Relaxed structures: amorphous Hf63Si30Ti7 oxide

A learned potential made each cell by melting and quenching, and DFT then relaxed it at 0 K.

A cell of the glass, with its volume free (Hf21O68Si10Ti3), relaxed in r2SCAN+rVV10:
102
Lattice="10.8598 0 0 0 10.8598 0 0 0 10.8598" pbc="T T T"
O 8.524 4 0.122
Hf 0.258 5.537 0.272
O 6.882 1.43 0.495
O 1.72 2.308 0.467
Ti 3.179 3.627 0.454
O 2.158 5.046 0.475
O 1.149 7.35 0.46
Hf 10.325 8.44 0.456
Hf 2.927 8.484 0.529
O 4.812 4.293 0.686
O 4.029 10.383 0.877
O 1.14 9.769 0.978
O 9.607 6.474 1.382
O 7.085 7.509 1.439
O 10.665 0.993 1.598
O 10.663 4.115 1.774
O 6.845 3.58 2.064
O 4.869 1.613 2.25
Hf 8.729 4.573 2.232
O 9.776 9.139 2.222
Si 3.856 0.332 2.296
O 3.175 7.821 2.337
Hf 0.92 2.504 2.392
O 2.735 3.491 2.438
O 2.318 0.725 2.453
Si 5.858 2.651 3.019
Hf 8.205 7.999 3.048
Hf 0.445 10.475 2.97
O 4.35 10.247 3.526
O 8.286 5.908 3.741
Si 2.754 7.068 3.676
O 8.994 3.282 3.769
Si 3.359 3.999 3.841
O 1.154 7.154 3.799
O 4.906 3.619 3.895
O 7.711 9.668 3.876
O 0.637 1.446 4.047
O 3.265 5.581 3.97
O 6.804 1.94 4.121
O 1.939 10.041 4.541
O 9.496 7.995 4.666
Si 3.474 9.573 4.701
O 3.6 7.939 4.796
Si 7.876 2.92 4.857
O 0.256 4.526 4.914
O 6.728 7.402 4.851
O 10.28 10.429 4.878
O 2.502 3.212 4.967
Hf 10.716 6.472 5.157
O 7.108 4.363 5.325
Si 7.501 6.009 5.347
Hf 8.66 9.576 5.605
Si 1.137 3.55 5.834
Hf 0.932 0.492 5.942
O 4.169 9.83 6.136
O 6.642 10.308 6.14
O 8.882 6.189 6.261
O 8.02 2.389 6.382
Hf 5.782 8.429 6.409
O 0.344 2.308 6.484
O 0.917 6.871 6.686
O 2.758 1.006 6.878
O 6.53 6.081 6.922
O 1.81 4.3 7.095
O 8.962 0.065 7.24
O 5.465 2.458 7.201
O 1.303 9.675 7.219
Hf 6.913 0.9 7.44
Hf 6.805 4.047 7.484
O 7.475 8.494 7.511
O 9.781 8.421 7.66
O 4.538 8.008 7.919
Hf 3.172 10.011 7.982
Hf 3.783 2.046 8.303
O 8.573 4.752 8.327
Hf 8.47 6.825 8.275
Hf 0.846 7.905 8.314
O 4.965 0.226 8.445
Si 1.752 4.649 8.65
Ti 8.914 9.837 8.713
O 2.366 6.152 8.804
O 7.49 2.609 8.952
O 5.557 4.519 8.985
Hf 4.596 6.367 9.103
O 7.389 10.801 9.187
O 2.449 0.613 9.334
O 2.881 3.63 9.259
Ti 9.226 3.278 9.437
O 0.296 4.374 9.379
O 2.405 8.776 9.386
O 10.302 6.851 9.535
O 6.735 6.767 9.62
O 10.212 1.795 9.653
O 10.51 9.864 9.752
O 4.695 2.088 10.182
O 8.439 8.474 10.213
Hf 5.681 0.205 10.459
Hf 0.811 0.687 10.568
O 5.891 9.105 10.58
Hf 6.372 3.262 10.782
O 4.185 7.08 10.779
Si 6.946 7.937 10.763

A cell of the glass, with its volume free (Hf21O66Si10Ti2), relaxed in r2SCAN+rVV10:
99
Lattice="10.8391 0 0 0 10.8391 0 0 0 10.8391" pbc="T T T"
Hf 5.92 8.567 0
O 10.35 9.085 0.144
Si 0.886 9.962 0.245
Hf 4.495 2.235 0.34
O 5.159 6.523 0.252
Si 7.918 1.225 0.421
O 8.218 10.439 0.478
O 0.673 0.685 0.685
O 0.143 3.236 0.777
Hf 3.137 7.663 0.815
O 6.366 1.385 0.859
O 8.637 5.334 0.988
O 2.017 9.369 1.337
O 4.559 9.141 1.477
O 8.622 2.047 1.646
O 6.986 8.11 1.774
O 3.282 1.541 1.872
O 5.297 3.258 2.005
Hf 9.589 3.986 2.022
O 2.268 6.503 2.076
Hf 8.544 9.488 2.311
Hf 3.508 10.532 2.605
Hf 6.848 2.156 2.901
O 0.066 5.132 2.931
O 10.303 9.764 3.048
O 7.488 0.069 3.063
O 2.513 4.149 3.141
Si 1.626 5.489 3.184
Si 6.579 7.41 3.224
O 5.135 0.899 3.411
Hf 3.905 2.862 3.442
O 8.136 3.644 3.421
O 7.103 5.945 3.447
O 5.005 7.509 3.575
O 2.027 0.117 3.961
O 7.549 8.548 4.029
O 4.203 9.781 4.467
O 5.577 3.442 4.566
O 1.792 6.202 4.631
Hf 6.232 10.394 4.725
Hf 0.37 10.089 4.755
O 7.266 1.622 4.957
Hf 7.388 4.737 5.045
O 3.396 2.136 5.247
O 9.995 0.808 5.376
Hf 4.241 7.886 5.393
O 10.143 8.422 5.481
O 2.043 8.807 5.465
O 9.312 4.181 5.633
Si 8.44 0.969 5.824
O 5.042 6.012 5.831
Hf 3.108 0.222 5.889
O 7.922 6.478 5.931
Hf 0.834 7.266 6.007
O 5.985 8.64 6.007
O 7.883 10.305 6.03
Ti 8.064 8.192 6.14
O 5.253 0.563 6.234
Hf 5.078 2.648 6.482
O 1.226 0.136 6.631
O 6.66 3.954 6.872
Si 10.263 4.239 6.908
O 0.662 3.105 6.954
O 0.163 5.682 7.109
O 3.12 6.945 7.12
O 8.671 1.805 7.195
Si 4.253 5.726 7.203
O 3.741 4.169 7.259
O 3.782 9.721 7.386
Hf 10.644 1.152 7.573
O 3.471 1.581 7.699
O 8.56 8.241 7.834
O 0.802 7.89 7.974
O 6.058 1.895 8.226
O 9.429 4.04 8.283
Hf 5.192 0.081 8.435
Hf 2.257 3.097 8.376
Hf 7.667 3.187 8.474
O 5.088 6.039 8.547
Hf 2.578 8.663 8.608
O 9.818 10.589 8.581
Ti 0.649 6.29 9.024
O 1.681 4.851 9.085
O 0.592 2.005 9.217
O 6.677 9.766 9.326
Hf 8.816 9.251 9.506
O 7.186 5.075 9.733
O 9.828 6.285 9.738
O 1.651 10.025 9.65
O 4.175 8.525 9.842
O 8.282 1.931 9.897
Si 5.511 5.385 9.959
O 4.441 0.539 10.142
O 4.908 3.913 10.106
O 1.952 7.237 10.113
O 7.71 7.535 10.345
O 2.519 2.598 10.445
Si 8.387 6.054 10.424
Si 0.965 2.123 10.829

A cell of the glass, with its volume free (Hf21O68Si10Ti3), relaxed in r2SCAN+rVV10:
102
Lattice="11.0808 0 0 0 11.0808 0 0 0 11.0808" pbc="T T T"
Hf 9.109 1.025 0.021
O 9.479 4.942 0.163
O 9.602 10.137 0.203
O 1.8 7.02 0.331
O 5.743 3.298 0.79
O 6.609 7.188 0.983
O 5.932 10.049 0.953
O 10.767 1.324 1.081
Hf 4.361 1.944 1.142
Hf 0.114 6.189 1.089
O 4.243 7.691 1.071
Hf 2.235 8.984 1.088
O 0.705 4.267 1.239
O 7.779 0.743 1.501
O 0.3 8.424 1.538
O 2.957 3.238 1.617
O 9.334 7.028 1.601
O 1.775 10.829 1.575
Si 7.036 10.487 2.034
Si 5.404 7.088 2.091
Si 0.587 0.634 2.238
Ti 9.836 8.741 2.424
O 8.037 9.245 2.406
O 5.035 5.63 2.636
O 4.682 1.213 2.908
O 1.27 6.094 2.921
O 2.557 8.473 2.959
Hf 1.515 3.713 3.134
O 10.587 10.706 3.102
O 1.211 1.729 3.222
O 5.819 7.846 3.479
O 6.318 10.462 3.519
Si 2.048 7.222 3.8
O 10.779 3.914 3.901
O 9.795 8.135 4.088
Si 5.384 0.552 4.19
Hf 5.3 5.886 4.624
Hf 7.493 8.678 4.587
Si 9.969 0.035 4.653
O 9.729 1.61 4.725
O 3.357 6.668 4.656
O 2.494 3.991 4.828
O 8.571 10.363 4.821
O 5.444 3.995 4.851
O 6.409 1.451 5.051
O 7.199 6.459 5.109
Si 10.186 3.111 5.16
O 1.243 7.653 5.169
O 4.345 10.995 5.247
O 8.938 3.964 5.73
O 11.003 10.415 5.697
Hf 10.604 8.499 6.089
Hf 5.884 2.845 6.303
O 0.233 2.881 6.333
O 8.603 8.145 6.3
O 6.434 9.292 6.269
Hf 8.432 5.678 6.569
Hf 2.727 7.006 6.612
Hf 2.044 3.485 6.668
O 10.321 6.452 6.724
O 4.551 6.02 6.808
O 3.964 2.609 6.906
Hf 4.86 10.3 7.008
O 3.56 8.775 7.08
O 1.663 5.374 7.224
O 6.9 4.337 7.262
O 0.941 8.168 7.608
O 5.9 1.107 7.899
O 7.256 6.81 7.986
Hf 7.657 8.826 8.011
O 3.267 11.061 8.235
O 9.673 9.266 8.285
Hf 5.732 5.568 8.374
Hf 0.245 6.266 8.42
O 9.504 5.025 8.585
O 2.165 2.95 8.738
Hf 2.39 9.275 8.774
O 5.816 9.533 8.77
Hf 3.836 1.823 8.874
O 2.532 7.069 8.901
O 5.187 3.61 9.215
Si 6.625 0.994 9.398
O 7.902 0.037 9.503
O 5.057 6.905 9.739
O 0.509 4.761 9.844
Si 10.007 4.169 9.888
O 7.368 2.391 9.986
O 9.998 2.584 10.003
O 7.736 8.279 10.05
Ti 10.261 9.084 10.004
O 0.93 9.578 10.095
O 6.998 5.066 10.216
O 10.341 7.196 10.183
O 5.266 1.01 10.32
Si 6.327 3.604 10.424
O 3.526 9.139 10.408
O 3.253 4.845 10.536
Ti 3.346 6.583 10.508
Hf 5.647 8.689 10.633
O 2.945 1.703 10.736
Hf 1.879 3.446 10.849
Hf 8.222 6.568 11.032

A cell of the glass, with its volume free (Hf21O66Si10Ti2), relaxed in r2SCAN+rVV10:
99
Lattice="10.8369 0 0 0 10.8369 0 0 0 10.8369" pbc="T T T"
O 2.393 5.17 0.143
Hf 6.412 5.395 0.165
O 0.956 2.87 0.391
O 0.437 8.547 0.403
Hf 3.001 0.83 0.689
Si 10.215 2.593 0.789
O 10.752 5.685 0.762
O 5.68 7.101 0.899
O 3.519 2.929 0.988
Si 2.153 3.816 1.037
Hf 1.476 6.895 1.107
Hf 4.173 8.457 1.074
O 8.024 6.065 1.186
O 7.81 9.316 1.151
O 5.01 0.956 1.445
Ti 5.577 2.755 1.439
Hf 9.825 9.745 1.47
O 10.145 1.218 1.712
O 2.941 9.934 1.784
O 7.276 1.985 2.047
O 9.581 3.568 2.004
O 5.695 4.531 2.018
Hf 6.692 10.801 2.011
O 3.084 7.317 2.203
Hf 9.672 5.675 2.326
Hf 7.154 7.701 2.286
O 5.591 9.172 2.374
O 2.025 1.221 2.571
O 1.737 4.067 2.582
O 9.276 7.845 2.636
O 0.613 6.737 2.99
O 0.349 9.634 3.066
O 8.617 10.69 3.082
Hf 8.921 1.933 3.324
O 5.117 2.604 3.528
O 7.241 5.987 3.669
Hf 2.318 10.249 3.661
Hf 1.574 2.592 3.953
O 6.508 0.453 4.111
Hf 6.203 4.29 4.088
Ti 0.082 8.105 4.052
O 3.96 0.27 4.327
O 7.117 8.368 4.258
O 10.495 2.817 4.412
O 7.933 3.344 4.466
Si 5.154 1.296 4.552
O 9.707 5.736 4.599
O 1.767 8.572 4.835
Hf 7.993 10.005 4.99
O 1.454 0.642 5.132
O 2.666 3.427 5.343
Hf 8.136 6.867 5.301
O 9.487 8.485 5.333
O 9.088 0.838 5.52
O 5.405 4.933 5.731
Hf 9.54 4.091 5.837
O 2.36 6.027 5.8
O 5.228 1.951 6.01
O 4.444 8.989 6.23
Si 2.097 4.554 6.374
Hf 2.824 7.828 6.514
O 0.507 4.337 6.642
O 8.014 5.194 6.564
O 6.894 10.047 6.586
Si 1.606 0.428 6.767
Si 9.49 1.224 7.045
O 7.06 7.382 6.993
Si 5.485 9.638 7.233
O 0.184 0.956 7.346
O 2.652 1.492 7.314
O 2.024 9.782 7.331
O 8.946 2.719 7.383
Hf 6.024 5.39 7.554
O 4.331 6.653 7.606
Hf 4.254 2.436 7.69
O 2.991 4.255 7.789
O 4.974 0.191 7.977
O 6.245 3.366 8.125
O 8.66 0.427 8.23
O 1.85 7.324 8.203
O 10.546 9.325 8.468
Si 7.092 7.848 8.561
O 5.745 8.764 8.621
Hf 3.175 5.97 9.124
Si 9.255 9.977 9.127
Hf 7.651 2.321 9.241
O 8.224 8.753 9.176
O 7.101 6.376 9.251
Hf 1.427 9.1 9.383
Si 5.147 0.351 9.607
O 4.93 5.185 9.583
O 4.241 1.721 9.683
O 6.689 0.699 9.983
O 1.841 0.017 10.161
O 9.268 2.661 10.323
O 2.858 7.701 10.415
O 4.419 10.102 10.53
O 9.564 10.605 10.548
O 6.594 3.335 10.76
